Relaxed crystal structures

Sr3ZnSn2 (Pnma), relaxed in r2SCAN:
{"group": "Pnma", "cell": {"a": 13.075, "b": 4.738, "c": 13.133}, "sites": [["Sr", "4c", 0.0581, 0.25, 0.1205], ["Sr", "4c", 0.2062, 0.25, 0.8078], ["Sr", "4c", 0.3772, 0.25, 0.0593], ["Zn", "4c", 0.1299, 0.25, 0.3711], ["Sn", "4c", 0.3039, 0.25, 0.4899], ["Sn", "4c", 0.4701, 0.25, 0.8151]]}

Sr3CuAu2 (Pnma), relaxed in r2SCAN:
{"group": "Pnma", "cell": {"a": 12.409, "b": 4.481, "c": 12.643}, "sites": [["Sr", "4c", 0.0551, 0.25, 0.1254], ["Sr", "4c", 0.2116, 0.25, 0.8042], ["Sr", "4c", 0.3803, 0.25, 0.058], ["Cu", "4c", 0.125, 0.25, 0.3716], ["Au", "4c", 0.3038, 0.25, 0.4884], ["Au", "4c", 0.4735, 0.25, 0.8162]]}

Y3ZnSi2 (Pnma), relaxed in r2SCAN:
{"group": "Pnma", "cell": {"a": 11.403, "b": 4.148, "c": 11.526}, "sites": [["Y", "4c", 0.0581, 0.25, 0.1201], ["Y", "4c", 0.2008, 0.25, 0.8029], ["Y", "4c", 0.3741, 0.25, 0.0636], ["Zn", "4c", 0.1369, 0.25, 0.3612], ["Si", "4c", 0.3097, 0.25, 0.4953], ["Si", "4c", 0.4746, 0.25, 0.8198]]}

Sr3PdSb2 (Pnma), relaxed in r2SCAN:
{"group": "Pnma", "cell": {"a": 12.862, "b": 4.745, "c": 12.648}, "sites": [["Sr", "4c", 0.0542, 0.25, 0.1244], ["Sr", "4c", 0.2232, 0.25, 0.8028], ["Sr", "4c", 0.3835, 0.25, 0.0507], ["Pd", "4c", 0.1247, 0.25, 0.3663], ["Sb", "4c", 0.3033, 0.25, 0.4934], ["Sb", "4c", 0.484, 0.25, 0.8096]]}

La3PdSb2 (Pnma), relaxed in r2SCAN:
{"group": "Pnma", "cell": {"a": 12.77, "b": 4.548, "c": 12.445}, "sites": [["La", "4c", 0.0504, 0.25, 0.1242], ["La", "4c", 0.2249, 0.25, 0.796], ["La", "4c", 0.3789, 0.25, 0.0561], ["Pd", "4c", 0.1255, 0.25, 0.3711], ["Sb", "4c", 0.3102, 0.25, 0.498], ["Sb", "4c", 0.4894, 0.25, 0.8105]]}

Y3PdSi2 (Pnma), relaxed in r2SCAN:
{"group": "Pnma", "cell": {"a": 11.466, "b": 4.233, "c": 11.345}, "sites": [["Y", "4c", 0.0564, 0.25, 0.1249], ["Y", "4c", 0.2137, 0.25, 0.8053], ["Y", "4c", 0.378, 0.25, 0.0601], ["Pd", "4c", 0.1276, 0.25, 0.3697], ["Si", "4c", 0.3095, 0.25, 0.4989], ["Si", "4c", 0.483, 0.25, 0.812]]}

Sr3PdSb2 (Pnma), relaxed in r2SCANh:
{"group": "Pnma", "cell": {"a": 12.851, "b": 4.743, "c": 12.63}, "sites": [["Sr", "4c", 0.0539, 0.25, 0.1244], ["Sr", "4c", 0.2233, 0.25, 0.8028], ["Sr", "4c", 0.3836, 0.25, 0.0506], ["Pd", "4c", 0.1243, 0.25, 0.3663], ["Sb", "4c", 0.3032, 0.25, 0.4933], ["Sb", "4c", 0.4841, 0.25, 0.8096]]}
